Relaxed point defects in Li3Bi (Pm-3m)

Each is one defect in a periodic cell, named by the atoms that it adds and removes. Nearby atoms may have rearranged, and its site needn't be the most stable one. Unless it was free, the lattice is the bulk crystal's, which may come from another functional.

One interstitial H atom (Bi26HLi78, charge +1), loosely relaxed in r2SCAN:
105
Lattice="16.2086 5.4029 0 0 16.2086 -5.4029 5.4029 0 16.2086" pbc="T T T"
Li 2.242 16.058 -3.054
Li 2.646 10.768 -2.689
Li 8.052 10.84 -2.686
Bi 2.593 13.475 -2.701
Li 5.32 13.534 -2.697
Li 10.738 13.527 -2.702
Bi 13.451 13.498 -2.704
Li 16.161 13.502 -2.704
Bi 8.022 13.552 -2.699
Li 7.903 16.244 -2.744
Li 13.411 16.194 -2.7
Li 16.083 18.713 -2.688
Li 10.675 18.834 -2.666
Bi 13.379 18.902 -2.7
Li 2.794 2.593 -0.092
Li 2.738 8.071 -0.009
Li 8.127 8.079 0.003
Li 13.598 8.079 0.013
Li 2.664 13.528 0.009
Li 8.087 13.523 0.005
Li 13.502 13.513 -0.006
Li 13.456 18.904 0.006
H 1.606 3.628 1.992
Li 5.536 3.825 2.192
Bi 3.008 2.566 2.711
Bi 7.935 2.751 2.685
Li 2.403 5.383 2.694
Li 8.493 5.404 2.702
Li 13.497 5.382 2.713
Bi 2.799 7.997 2.701
Bi 8.222 8.077 2.711
Bi 13.655 8.095 2.724
Li 10.927 8.198 2.704
Li 2.761 10.738 2.701
Li 8.166 10.792 2.726
Li 13.631 10.815 2.689
Bi 2.722 13.442 2.702
Li 5.436 13.484 2.708
Bi 8.145 13.491 2.708
Li 10.856 13.508 2.697
Bi 13.576 13.506 2.698
Li 16.274 13.574 2.667
Li 8.116 16.193 2.697
Li 13.526 16.214 2.699
Li 10.809 18.91 2.688
Bi 13.513 18.916 2.701
Li 16.217 18.886 2.704
Li 18.91 21.557 2.733
Li 5.519 8.056 2.751
Li 16.288 8.026 2.858
Li 7.973 2.754 5.397
Li 2.726 8.047 5.418
Li 8.16 8.002 5.42
Li 13.535 8.106 5.435
Li 8.125 13.493 5.41
Li 13.539 13.518 5.404
Li 13.526 18.921 5.401
Li 18.92 18.882 5.408
Li 2.727 2.879 5.516
Bi 8.101 2.692 8.088
Li 8.105 5.397 8.134
Li 13.51 5.409 8.111
Li 5.407 8.09 8.116
Bi 8.106 8.095 8.112
Li 10.805 8.1 8.116
Bi 13.506 8.114 8.118
Bi 18.901 8.073 8.139
Li 8.111 10.795 8.062
Li 13.508 10.818 8.111
Li 5.414 13.499 8.12
Bi 8.115 13.498 8.115
Li 10.817 13.506 8.097
Bi 13.513 13.517 8.103
Li 16.209 13.524 8.109
Bi 18.912 13.49 8.102
Li 8.129 16.182 8.086
Li 13.519 16.218 8.099
Li 18.912 16.198 8.113
Bi 13.521 18.928 8.106
Li 16.225 18.916 8.073
Bi 18.925 18.9 8.107
Li 5.406 2.709 8.159
Li 16.192 8.094 8.16
Li 18.875 10.796 8.231
Li 8.12 2.699 10.78
Li 8.097 8.081 10.809
Li 13.499 8.113 10.82
Li 18.897 8.093 10.844
Li 8.111 13.34 10.797
Li 13.479 13.519 10.804
Li 18.89 13.521 10.806
Li 13.626 18.912 10.79
Li 18.858 18.894 10.803
Li 5.399 2.679 13.475
Bi 8.111 2.683 13.488
Li 10.83 2.704 13.489
Li 8.073 5.386 13.505
Li 13.516 5.426 13.503
Li 18.906 5.389 13.506
Bi 8.072 8.077 13.514
Li 10.787 8.106 13.507
Bi 13.492 8.132 13.519
Li 16.199 8.106 13.53
Bi 18.912 8.094 13.535
Li 18.886 10.8 13.518

One interstitial H atom (Bi26HLi78, charge -1), relaxed in r2SCAN:
105
Lattice="16.2086 5.4029 0 0 16.2086 -5.4029 5.4029 0 16.2086" pbc="T T T"
Li 2.614 16.209 -3.451
Li 2.703 10.831 -2.855
Li 8.099 10.808 -2.701
Bi 2.688 13.517 -2.715
Li 5.362 13.498 -2.702
Bi 8.094 13.505 -2.707
Li 10.795 13.508 -2.705
Bi 13.502 13.511 -2.708
Li 8.081 16.208 -2.702
Li 13.503 16.214 -2.706
Li 10.797 18.906 -2.701
Bi 13.5 18.912 -2.703
Li 16.227 18.855 -2.627
Li 2.615 1.969 -0.012
Li 2.703 8.136 -0.014
Li 8.11 8.104 0.002
Li 13.538 8.114 0
Li 8.092 13.506 -0.007
Li 13.504 13.51 -0.006
Li 2.711 13.66 -0.035
Li 13.503 18.911 -0.006
Li 2.703 5.374 2.528
Bi 2.688 2.693 2.683
Li 5.364 2.696 2.674
Bi 8.094 2.7 2.693
Li 8.094 5.398 2.701
Li 13.527 5.405 2.704
Bi 2.703 8.101 2.691
Li 5.399 8.098 2.695
Bi 8.105 8.103 2.704
Li 10.805 8.109 2.708
Bi 13.503 8.109 2.704
Li 2.702 10.809 2.663
Li 8.104 10.808 2.704
Li 13.507 10.807 2.7
Bi 2.7 13.513 2.693
Li 5.401 13.511 2.693
Bi 8.104 13.505 2.694
Li 10.801 13.509 2.701
Bi 13.508 13.511 2.697
Li 16.216 13.501 2.69
Li 8.101 16.208 2.71
Li 13.506 16.212 2.698
Bi 13.507 18.912 2.699
Li 16.214 18.914 2.69
Li 16.228 8.158 2.759
Li 2.698 2.677 5.367
Li 8.09 2.701 5.394
Li 2.696 8.086 5.388
Li 8.102 8.119 5.41
Li 13.504 8.106 5.402
Li 8.106 13.529 5.424
Li 13.492 13.51 5.403
Li 13.504 18.91 5.404
Li 18.915 18.924 5.395
Li 5.428 13.443 8.035
Li 2.7 0.006 8.098
Li 5.401 2.703 8.097
Bi 8.103 2.702 8.094
Li 10.799 2.703 8.104
Li 8.099 5.401 8.117
Li 13.505 5.404 8.103
Li 5.397 8.108 8.104
Bi 8.095 8.103 8.107
Li 10.793 8.11 8.11
Bi 13.502 8.106 8.107
Li 16.209 8.106 8.099
Bi 18.906 8.111 8.098
Li 13.49 10.81 8.104
Li 18.903 10.807 8.09
Bi 8.097 13.506 8.107
Li 10.768 13.518 8.111
Bi 13.496 13.507 8.1
Li 16.196 13.51 8.099
Bi 18.899 13.511 8.095
Li 13.494 16.209 8.101
Li 18.914 16.216 8.097
Bi 13.513 18.908 8.099
Li 16.216 18.915 8.093
Bi 18.916 18.913 8.098
Li 8.101 10.827 8.255
Li 8.039 16.202 8.83
Li 8.106 2.672 10.824
Li 8.102 8.071 10.811
Li 13.511 8.105 10.809
Li 18.92 8.106 10.802
Li 13.483 13.506 10.802
Li 18.901 13.51 10.798
Li 8.008 14.225 10.799
H 7.979 16.203 10.786
Li 18.938 18.906 10.801
Bi 8.112 2.688 13.506
Li 10.784 2.68 13.489
Li 5.443 2.773 13.46
Li 13.507 5.398 13.507
Li 19.045 5.405 13.518
Li 5.412 8.106 13.502
Bi 8.107 8.102 13.502
Li 10.802 8.103 13.506
Bi 13.519 8.103 13.509
Li 16.226 8.101 13.503
Bi 18.927 8.108 13.505
Li 18.922 10.807 13.503
Li 8.118 5.375 13.656
Li 13.492 2.701 16.203

One interstitial H atom (Bi26HLi78, atomic moments summing to 0.7 μB), relaxed in r2SCAN:
105
Lattice="16.2086 5.4029 0 0 16.2086 -5.4029 5.4029 0 16.2086" pbc="T T T"
Li 8.106 18.907 -5.396
Li 2.625 16.199 -3.49
Li 2.701 10.806 -2.725
Li 8.106 10.802 -2.698
Bi 2.696 13.529 -2.746
Li 5.403 13.511 -2.714
Bi 8.105 13.504 -2.689
Li 10.806 13.504 -2.697
Bi 13.508 13.504 -2.703
Li 8.103 16.206 -2.692
Li 13.503 16.205 -2.704
Li 10.803 18.904 -2.697
Bi 13.503 18.906 -2.708
Li 16.201 18.879 -2.654
Li 2.611 1.903 -0.007
Li 2.701 8.088 -0.002
Li 8.104 8.102 -0.002
Li 13.516 8.104 -0.014
Li 2.703 13.517 -0.026
Li 8.104 13.507 0.015
Li 13.507 13.504 0
Li 13.499 18.907 -0.003
Bi 2.694 2.661 2.652
Li 5.401 2.679 2.672
Bi 8.101 2.699 2.712
Li 2.701 5.381 2.674
Li 8.101 5.401 2.705
Li 13.512 5.4 2.697
Bi 2.699 8.084 2.701
Li 5.401 8.093 2.699
Bi 8.101 8.103 2.7
Li 10.801 8.105 2.701
Bi 13.501 8.103 2.693
Li 16.199 8.129 2.736
Li 2.7 10.788 2.685
Li 8.103 10.805 2.711
Li 13.501 10.805 2.699
Bi 2.701 13.491 2.677
Li 5.402 13.502 2.697
Bi 8.103 13.507 2.719
Li 10.805 13.506 2.712
Bi 13.506 13.505 2.703
Li 16.207 13.496 2.7
Li 2.702 16.196 2.671
Li 8.104 16.212 2.724
Li 13.507 16.207 2.702
Bi 13.508 18.908 2.701
Li 16.209 18.903 2.689
Li 2.704 2.677 5.372
Li 8.102 2.701 5.416
Li 2.701 8.09 5.401
Li 8.104 8.109 5.401
Li 13.5 8.103 5.397
Li 8.107 13.52 5.42
Li 13.508 13.505 5.406
Li 13.512 18.906 5.404
Li 18.906 18.901 5.382
Li 5.403 2.698 8.099
Bi 8.104 2.708 8.121
Li 10.806 2.702 8.113
Li 8.105 5.41 8.115
Li 13.508 5.401 8.101
Li 5.405 8.106 8.103
Bi 8.106 8.112 8.101
Li 10.807 8.11 8.102
Bi 13.508 8.103 8.1
Li 16.209 8.099 8.089
Bi 18.91 8.095 8.076
Li 8.108 10.814 8.123
Li 13.508 10.804 8.105
Li 18.911 10.797 8.088
Li 5.4 13.466 8.054
Bi 8.104 13.532 8.138
Li 10.809 13.52 8.114
Bi 13.51 13.505 8.11
Li 16.211 13.503 8.105
Bi 18.912 13.498 8.102
Li 13.513 16.206 8.108
Li 18.908 16.2 8.094
Bi 13.513 18.907 8.108
Li 16.213 18.901 8.094
Bi 18.912 18.903 8.087
Li 8.035 16.201 8.879
Li 8.108 2.68 10.823
Li 8.105 8.108 10.803
Li 13.509 8.102 10.803
Li 18.908 8.098 10.782
Li 13.507 13.504 10.815
Li 18.911 13.502 10.804
Li 8.009 14.286 10.799
H 7.982 16.201 10.809
Li 18.922 18.903 10.794
Li 5.402 2.74 13.474
Bi 8.107 2.666 13.542
Li 10.813 2.671 13.512
Li 8.112 5.39 13.526
Li 13.509 5.4 13.507
Li 18.924 5.398 13.489
Li 5.404 8.1 13.506
Bi 8.106 8.097 13.505
Li 10.808 8.099 13.505
Bi 13.509 8.101 13.505
Li 16.211 8.105 13.495
Bi 18.912 8.102 13.487
Li 18.907 10.803 13.498
